Relaxed surfaces of CuBiAg5V5Te24Cs12 (F222)

Miller indices refer to the conventional cell with roughly a = 6.4 Å, b = 44.9 Å, c = 26.1 Å. A slab's termination, or an adsorbate's site, needn't be the most stable one. Unless it was free, the lattice is the bulk crystal's, which may come from another functional.

A (001) slab (5 Ag, 1 Bi, 12 Cs, 1 Cu, 24 Te and 5 V atoms), relaxed in r2SCAN+rVV10 with the first 18 atoms held:
48
Lattice="6.3561 0 0 -3.178 22.5097 0 0 0 26.2914" pbc="T T F"
Te 1.815 6.028 11.424
Te 4.589 8.977 11.396
Te -1.411 13.532 11.396
Te 1.363 16.482 11.424
Te 1.714 1.525 11.583
Cs 4.902 3.75 11.563
Cs 1.589 11.255 11.625
Cs -1.724 18.759 11.563
Te 1.464 20.985 11.583
Cs 0 0 14.692
Cs 3.191 7.523 14.651
Cs -0.013 14.987 14.651
Te 3.383 2.298 14.849
Te -0.205 20.212 14.849
Te -0.182 5.241 14.889
Te 0.194 9.783 14.875
Te 2.984 12.727 14.875
Te 3.36 17.268 14.889
Cs -1.589 11.255 8.182
Te 4.628 1.549 8.305
Cs 1.456 3.759 8.25
Cs 1.722 18.75 8.25
Te -1.45 20.961 8.305
Te 4.543 6.055 8.366
Te 1.763 8.961 8.401
Te 1.415 13.549 8.401
Te -1.364 16.454 8.366
Bi 0 0 9.904
Ag 0 7.46 9.917
V 3.177 7.512 9.891
V 0.001 14.998 9.891
Ag 3.178 15.05 9.917
Cu 3.178 0 9.954
Ag 1.598 3.745 16.36
V 4.771 3.775 16.385
Ag -1.589 11.255 16.368
V 1.589 11.255 16.392
V -1.593 18.735 16.385
Ag 1.58 18.765 16.36
Te -0.2 2.308 17.892
Te 3.365 5.221 17.888
Te 2.985 9.801 17.899
Te 0.193 12.708 17.899
Te -0.187 17.289 17.888
Te 3.378 20.201 17.892
Cs 3.178 0 18.058
Cs -0.006 7.521 18.093
Cs 3.184 14.989 18.093

A (031) slab (10 Ag, 2 Bi, 24 Cs, 2 Cu, 48 Te and 10 V atoms), relaxed in r2SCAN+rVV10:
96
Lattice="6.3561 0 0 0 44.8677 0 0 0 27.7024" pbc="T T F"
Cs 0.242 21.845 8.231
Cs 4.562 29.363 8.238
Cs 4.879 14.295 8.329
Cs 0.264 36.911 8.282
Te 6.161 17.944 8.433
Te 5.013 25.407 8.354
Te 6.139 32.946 8.361
Cs 0.198 6.922 8.541
Te 4.843 40.39 8.537
Cs 4.361 44.362 8.482
Te 6.111 2.996 8.733
Te 4.597 10.446 8.69
Te 1.389 28.064 9.822
Te 3.423 20.57 9.892
Te 3.445 35.618 9.856
Te 1.179 43.058 10.044
Te 1.754 13.484 10.234
Te 3.431 5.667 10.265
Ag 1.624 33.571 10.33
Ag 1.618 18.523 10.447
V 4.803 18.549 10.448
V 0.007 26.036 10.375
Ag 3.197 26.014 10.358
V 4.813 33.575 10.399
Ag 2.997 41.004 10.505
V 6.165 41.014 10.58
Ag 1.613 3.613 10.694
Bi 0.165 11.135 10.668
V 4.798 3.604 10.788
Cu 3.133 11.174 10.771
Te 1.39 24.03 11.032
Te 3.402 31.584 11.049
Te 3.408 16.518 11.097
Te 1.219 39.021 11.233
Te 3.38 1.613 11.418
Te 1.755 8.875 11.355
Te 4.972 26.676 12.382
Te 6.24 34.198 12.388
Te 6.202 19.194 12.466
Te 4.733 41.634 12.565
Te 6.24 4.196 12.771
Te 4.728 11.823 12.772
Cs 0.083 30.207 12.778
Cs 4.657 22.76 12.879
Cs 4.542 37.649 12.956
Cs 0.064 0.221 13.14
Cs 0.002 15.302 13.127
Cs 4.914 7.803 13.21
Cs 1.736 25.771 14.492
Cs 3.18 18.273 14.576
Cs 3.242 33.354 14.562
Cs 1.364 40.794 14.746
Cs 1.479 10.815 14.823
Cs 3.261 3.368 14.924
Te 1.55 21.752 14.93
Te 3.062 29.379 14.932
Te 1.555 36.809 15.137
Te 3.024 14.381 15.237
Te 1.794 6.899 15.32
Te 3.062 44.245 15.314
Te 4.933 24.7 16.348
Te 0.202 31.962 16.284
Te 4.397 39.421 16.47
Te 0.23 17.057 16.605
Te 0.224 1.991 16.654
Te 4.568 9.545 16.671
Cu 6.311 22.401 16.931
V 1.62 29.971 16.914
Bi 3.343 22.44 17.035
Ag 4.791 29.962 17.009
V 2.987 37.429 17.123
Ag 6.175 37.438 17.197
V 1.635 0 17.304
V 3.185 7.538 17.328
Ag 0.019 7.56 17.345
V 1.625 15.026 17.255
Ag 4.796 15.052 17.255
Ag 4.802 0.003 17.373
Te 0.253 27.907 17.438
Te 4.932 20.091 17.468
Te 4.357 35.385 17.659
Te 0.245 13.005 17.81
Te 0.267 42.825 17.847
Te 4.567 5.511 17.881
Te 1.419 23.129 19.013
Te 2.933 30.579 18.969
Cs 3.376 26.653 19.162
Cs 1.183 34.081 19.221
Te 1.665 38.052 19.165
Te 2.961 0.628 19.341
Te 1.835 8.167 19.349
Te 2.983 15.631 19.269
Cs 1.701 19.279 19.373
Cs 3.442 41.532 19.421
Cs 1.384 4.212 19.465
Cs 3.42 11.73 19.472

A (012) slab (10 Ag, 2 Bi, 24 Cs, 2 Cu, 48 Te and 10 V atoms), relaxed in r2SCAN+rVV10 with the first 64 atoms held:
96
Lattice="6.3561 0 0 -3.178 46.8415 0 0 0 33.5572" pbc="T T F"
Cs -0.013 26.434 12.52
Cs 4.902 14.782 12.655
Te 4.589 1.681 13.149
V -1.589 30.509 13.144
Ag 1.589 30.552 13.132
Te 1.714 12.648 13.29
Te 2.984 24.324 13.36
Cs -1.589 46.27 13.558
Cs 0 34.606 13.718
Te 4.642 9.718 14.132
Ag 0 3.548 14.161
V 3.178 3.502 14.174
Te 0.194 21.495 14.173
Te 3.383 32.354 14.202
Te 1.767 44.144 14.407
Cs 3.191 19.26 14.581
Cs 1.454 7.573 14.727
Te -0.182 29.514 14.977
Te 4.541 5.345 15.223
V 1.589 23.324 15.209
Ag 4.767 23.324 15.209
Te -1.815 41.302 15.195
Te -0.182 17.133 15.44
Cs 1.454 39.075 15.69
Cs 3.191 27.387 15.836
Te 1.767 2.503 16.01
Te 3.383 14.293 16.215
Te 0.194 25.153 16.245
V 3.178 43.146 16.243
Te -1.714 36.93 16.285
Ag 0 43.099 16.256
Cs 0 12.042 16.699
Cs 4.767 0.377 16.859
Te 2.984 22.324 17.058
Te 1.714 33.999 17.127
Ag 1.589 16.096 17.286
V 4.767 16.138 17.274
Te -1.767 44.967 17.268
Te 2.973 9.877 17.484
Cs -1.454 31.866 17.762
Cs -0.013 20.213 17.898
Te 1.815 42.14 18.11
Te 0.182 7.058 18.335
Te 3.36 17.955 18.299
Bi 0 35.927 18.317
Cu 3.178 35.927 18.317
Te 1.815 29.715 18.524
Cs 3.165 4.8 18.737
Cs -1.454 39.989 18.872
Te -0.205 15.137 19.15
Ag 4.767 8.917 19.349
V 1.589 8.875 19.361
Te -1.767 26.888 19.366
Te 1.714 37.856 19.507
Te 6.162 2.69 19.577
Cs 1.589 24.636 19.775
Cs 3.178 12.972 19.935
Te -1.714 34.925 20.349
Te 0.205 10.72 20.419
V 3.178 28.709 20.392
Ag 0 28.756 20.378
Te 0.194 46.702 20.39
Cs 3.191 44.468 20.798
Cs 1.454 32.78 20.944
Te 1.815 18.81 8.199
Te 4.591 16.096 9.008
Cs 1.468 13.888 9.466
V 3.198 17.904 10.043
Ag 0.019 17.905 10.101
Te 4.634 11.757 10.151
Cs 1.418 21.733 10.575
Te 1.734 8.765 10.987
Te 4.564 19.794 11.059
Te -0.257 31.537 11.324
Cs 4.901 6.647 11.542
Te 1.835 16.898 11.941
Bi 0.017 10.705 12.102
Cu 3.171 10.723 12.147
Te 3.355 28.679 12.106
Te 1.82 4.473 12.296
Te 2.991 7.901 21.205
Ag 1.581 1.679 21.425
V 4.763 1.693 21.441
Te -1.813 30.538 21.467
Te -0.22 42.329 21.573
Cs 0.011 5.739 22.049
Te 1.806 27.691 22.188
Te 3.38 39.346 22.351
Te 3.364 3.507 22.484
Cs 0.147 37.343 22.93
Te 6.146 0.699 23.29
Ag 1.555 41.173 23.355
V -1.642 41.284 23.387
Cs -0.036 45.331 24.086
Te 3.278 43.063 24.42
Te -0.296 40.334 25.237

A (011) slab (5 Ag, 1 Bi, 12 Cs, 1 Cu, 24 Te and 5 V atoms), relaxed in r2SCAN+rVV10:
48
Lattice="6.3561 0 0 0 25.9628 0 0 0 27.9544" pbc="T T F"
Te 1.819 13.445 8.089
Te 6.135 0.532 8.461
Te 4.58 10.928 9.465
Cs 0.238 4.015 9.942
Cs 1.386 16.796 9.924
Te 3.317 24.063 9.875
Ag 0.016 12.931 10.124
V 3.199 12.937 10.079
V 4.769 0.069 10.474
Ag 1.609 0.19 10.516
Cs 1.465 8.968 10.569
Cs 0.067 22.131 10.589
Te 4.571 14.981 10.671
Te 3.457 2.187 11.026
Te 4.602 6.96 11.638
Te 2.889 19.871 11.904
Te 1.83 12.403 12.156
Te 6.169 25.447 12.503
Cs 4.929 10.534 13.338
Te 1.734 4.326 13.414
Te 0.11 17.386 13.508
Cs 3.163 23.578 13.741
Cu 3.29 6.447 13.977
Bi 6.24 6.447 13.977
V 1.505 19.428 13.977
Ag 4.668 19.428 13.977
Cs 3.163 15.278 14.213
Te 0.11 21.471 14.446
Te 1.734 8.568 14.541
Cs 4.929 2.36 14.617
Te 6.169 13.409 15.451
Te 1.83 0.491 15.799
Te 2.889 18.986 16.051
Te 4.602 5.933 16.317
Te 3.457 10.706 16.929
Te 4.571 23.876 17.283
Cs 1.465 3.925 17.385
Ag 1.609 12.704 17.439
Cs 0.067 16.726 17.365
V 4.769 12.824 17.48
Ag 0.016 25.926 17.83
V 3.199 25.919 17.875
Cs 0.238 8.879 18.013
Cs 1.386 22.061 18.03
Te 3.317 14.794 18.079
Te 4.58 1.966 18.489
Te 6.135 12.362 19.493
Te 1.819 25.411 19.865

A (021) slab (10 Ag, 2 Bi, 24 Cs, 2 Cu, 48 Te and 10 V atoms), relaxed in r2SCAN+rVV10 with the first 64 atoms held:
96
Lattice="6.3561 0 0 -3.178 34.2959 0 0 0 36.1356" pbc="T T F"
Te -1.411 24.291 12.446
Cs -1.589 28.205 12.831
Te 3.36 19.204 12.972
Ag 1.589 17.093 13.132
V 4.767 17.121 13.099
Te 3.383 14.998 13.214
Cs 4.902 6.051 13.447
Te -0.194 31.623 13.854
Te 4.642 10.025 13.955
Cs 3.191 1.245 14.267
Te 1.411 26.537 14.4
V 0 24.451 14.529
Ag 3.178 24.419 14.566
Te 1.363 22.334 14.652
Cs 0 13.371 14.845
Te -0.205 17.302 15.218
Te 1.815 4.66 15.257
Cs 1.454 8.548 15.62
Te -2.984 33.888 15.825
V -1.589 31.789 15.95
Ag 1.589 31.789 15.95
Te 3.372 29.691 16.075
Cs -1.724 20.735 16.28
Te -1.363 24.623 16.643
Te 2.973 11.981 16.681
Cs 3.178 15.912 17.055
Te 4.541 6.949 17.248
Ag 0 4.863 17.334
V 3.178 4.832 17.37
Te 4.589 2.746 17.5
Cs 0.013 28.038 17.633
Te 1.464 19.258 17.945
Te -0.194 31.956 18.045
Cs 1.724 23.232 18.452
Te 0.205 14.285 18.686
V 1.589 12.161 18.801
Ag 4.767 12.19 18.768
Te 0.182 10.079 18.928
Cs 1.589 1.078 19.068
Te 1.767 4.992 19.454
Te 2.996 26.72 19.511
Cs 3.165 30.642 19.898
Te -1.464 21.787 20.145
Te -1.464 17.257 20.246
Cu 0 19.522 20.196
Bi 3.178 19.522 20.196
Cs 3.165 8.402 20.493
Te 2.996 12.324 20.881
Te 1.767 34.052 20.937
Cs 4.767 3.67 21.323
Te 0.182 28.965 21.463
Ag -1.589 26.854 21.624
V 1.589 26.882 21.591
Te 0.205 24.759 21.706
Cs 1.724 15.812 21.939
Te -0.194 7.088 22.346
Te 1.464 19.786 22.446
Cs 0.013 11.006 22.758
Te 1.411 2.002 22.891
V 3.178 34.212 23.021
Te -1.815 32.095 23.144
Ag 0 34.18 23.057
Cs 3.178 23.132 23.336
Te 2.973 27.063 23.71
Te 6.1 2.342 8.282
Cs 0.161 6.184 8.651
Te 4.566 9.543 9.618
Cs 4.83 13.374 10.071
Te 3.4 4.655 10.187
V 4.746 2.502 10.349
Ag 1.578 2.578 10.342
Te 3.323 0.42 10.436
Te -0.213 16.947 11.015
Cs 0.153 20.778 11.514
Bi 0.085 9.746 11.736
Te 1.682 12.114 11.707
Te 1.733 7.413 11.835
Cu 3.098 9.781 11.809
Cs 3.232 33.215 11.937
Te -0.202 2.644 12.463
Te 4.992 14.39 23.703
Cs 4.643 18.137 24.11
Te 3.344 9.343 24.249
Ag 1.57 7.237 24.473
V 4.765 7.272 24.453
Te 3.407 5.153 24.604
Cs 1.387 30.556 24.62
Te 5.01 0.112 25.132
Te 1.39 16.681 25.749
Ag 3.167 14.555 25.786
V -0.009 14.587 25.852
Cs 0.209 3.628 26.038
Te 1.35 12.469 26.021
Te -0.239 7.495 26.555
Cs 4.526 10.956 27.443
Te 4.954 14.794 27.886
